Relaxed structures: Fm-3m Al(110) on Im-3m Ta(110)

6 cells of Al(110) on 9 of Ta(110), with [1-10] along [1-15]; the film is strained by +1.4% and +1.4% in the plane and −0.8% along its normal. The learned potential PET-MAD placed the film on the substrate, for up to three pairs of terminations. DFT then relaxed up to 6 Å on each side of the interface, with the rest of the substrate held and the rest of the film rigid, and the same atoms of each slab alone.

The interface (Al54Ta45), relaxed in r2SCAN+rVV10:
99
Lattice="-2.8527 -8.0687 0 8.5581 0 0 0 0 35.84" pbc="T T F"
Ta -0.95 -5.382 6.651
Ta 1.902 -5.382 6.651
Ta 4.755 -5.382 6.651
Ta 0.951 -2.692 6.651
Ta 3.804 -2.692 6.651
Ta 6.657 -2.692 6.651
Ta 0.001 -0.003 6.651
Ta 2.853 -0.003 6.651
Ta 5.706 -0.003 6.651
Ta -1.902 -6.725 8.856
Ta 0.951 -6.725 8.856
Ta 3.804 -6.725 8.856
Ta 0 -4.035 8.856
Ta 2.853 -4.035 8.856
Ta 5.706 -4.035 8.856
Ta 1.902 -1.346 8.856
Ta 4.755 -1.346 8.856
Ta 7.608 -1.346 8.856
Ta -0.951 -5.379 11.22
Ta 1.902 -5.379 11.22
Ta 4.755 -5.379 11.22
Ta 0.951 -2.69 11.22
Ta 3.804 -2.69 11.22
Ta 6.656 -2.69 11.22
Ta 0 0 11.22
Ta 2.853 0 11.22
Ta 5.705 0 11.22
Ta -1.895 -6.746 13.494
Ta 0.971 -6.746 13.496
Ta 3.82 -6.745 13.536
Ta 5.712 -4.051 13.507
Ta 0.007 -4.041 13.47
Ta 2.869 -4.05 13.498
Ta 4.773 -1.357 13.53
Ta 1.927 -1.345 13.498
Ta 7.616 -1.346 13.514
Ta -0.926 -5.378 15.761
Ta 1.936 -5.363 15.787
Ta 0.937 -2.713 15.777
Ta 6.634 -2.747 15.843
Ta 4.777 -5.419 15.888
Ta 3.794 -2.724 15.855
Ta 0.07 -0.035 15.912
Ta 2.943 -0.022 15.877
Ta 5.806 -0.036 15.944
Al 1.471 -6.859 17.98
Al -1.411 -6.796 17.964
Al 0.195 -4.174 17.967
Al 7.597 -1.559 18.039
Al 1.9 -1.511 17.971
Al 3.117 -4.287 18.051
Al 5.906 -4.193 18.079
Al 4.789 -1.516 18.109
Al 4.29 -6.886 18.163
Al -2.52 -8.064 20.004
Al 3.144 -0.035 20.043
Al 1.425 -5.383 20.158
Al -1.252 -5.306 20.2
Al 2.548 -2.795 20.192
Al -0.097 -2.729 20.325
Al 4.823 -4.171 20.758
Al 5.709 -1.393 20.769
Al 3.747 -6.784 20.894
Al 1.463 -7.328 22.398
Al 6.089 -6.178 22.417
Al 7.034 -3.455 22.43
Al 8.038 -0.769 22.434
Al 2.446 -4.633 22.468
Al 3.406 -1.907 22.462
Al 3.798 -6.736 23.774
Al -0.005 -5.391 23.774
Al 4.749 -4.046 23.774
Al 0.946 -2.701 23.774
Al 5.7 -1.356 23.774
Al 1.896 -0.012 23.774
Al 1.42 -7.409 25.197
Al 6.174 -6.065 25.197
Al 2.371 -4.72 25.197
Al 7.125 -3.375 25.197
Al 3.322 -2.03 25.197
Al 8.076 -0.685 25.197
Al 3.799 -6.737 26.548
Al -0.005 -5.392 26.548
Al 4.75 -4.047 26.548
Al 0.946 -2.703 26.548
Al 5.701 -1.358 26.548
Al 1.897 -0.013 26.548
Al 1.418 -7.42 28.017
Al 6.173 -6.075 28.017
Al 2.369 -4.73 28.017
Al 7.123 -3.385 28.017
Al 3.32 -2.04 28.017
Al 8.074 -0.696 28.017
Al 3.795 -6.748 29.297
Al -0.009 -5.403 29.297
Al 4.746 -4.058 29.297
Al 0.942 -2.713 29.297
Al 5.697 -1.369 29.297
Al 1.893 -0.024 29.297

The strained slab of Fm-3m Al(110) alone (Al54), relaxed in r2SCAN+rVV10:
54
Lattice="-2.8527 -8.0687 0 8.5581 0 0 0 0 25.6" pbc="T T F"
Al 3.803 -6.76 7.314
Al -0.002 -5.415 7.314
Al 4.754 -4.071 7.314
Al 0.949 -2.725 7.314
Al 5.705 -1.381 7.314
Al 1.901 -0.036 7.314
Al 1.426 -7.431 8.615
Al 6.18 -6.087 8.615
Al 2.377 -4.742 8.614
Al 7.131 -3.397 8.615
Al 3.328 -2.052 8.615
Al 8.082 -0.708 8.615
Al 3.803 -6.76 10.051
Al -0.001 -5.415 10.05
Al 4.753 -4.07 10.051
Al 0.95 -2.726 10.05
Al 5.704 -1.381 10.051
Al 1.901 -0.036 10.05
Al 1.426 -7.431 11.387
Al 6.18 -6.086 11.387
Al 2.377 -4.741 11.387
Al 7.131 -3.396 11.387
Al 3.328 -2.052 11.387
Al 8.082 -0.707 11.387
Al 3.804 -6.756 12.793
Al 0 -5.411 12.793
Al 4.755 -4.066 12.793
Al 0.951 -2.722 12.793
Al 5.705 -1.377 12.793
Al 1.902 -0.032 12.793
Al 1.425 -7.43 14.217
Al 6.18 -6.085 14.217
Al 2.376 -4.74 14.217
Al 7.131 -3.396 14.217
Al 3.327 -2.051 14.217
Al 8.082 -0.706 14.217
Al 3.804 -6.758 15.567
Al 0.001 -5.413 15.567
Al 4.755 -4.068 15.567
Al 0.952 -2.723 15.567
Al 5.706 -1.379 15.567
Al 1.902 -0.034 15.567
Al 1.423 -7.44 17.036
Al 6.178 -6.095 17.036
Al 2.374 -4.75 17.036
Al 7.129 -3.406 17.036
Al 3.325 -2.061 17.036
Al 8.08 -0.716 17.036
Al 3.8 -6.769 18.316
Al -0.003 -5.424 18.316
Al 4.751 -4.079 18.316
Al 0.948 -2.734 18.316
Al 5.702 -1.389 18.316
Al 1.898 -0.045 18.316
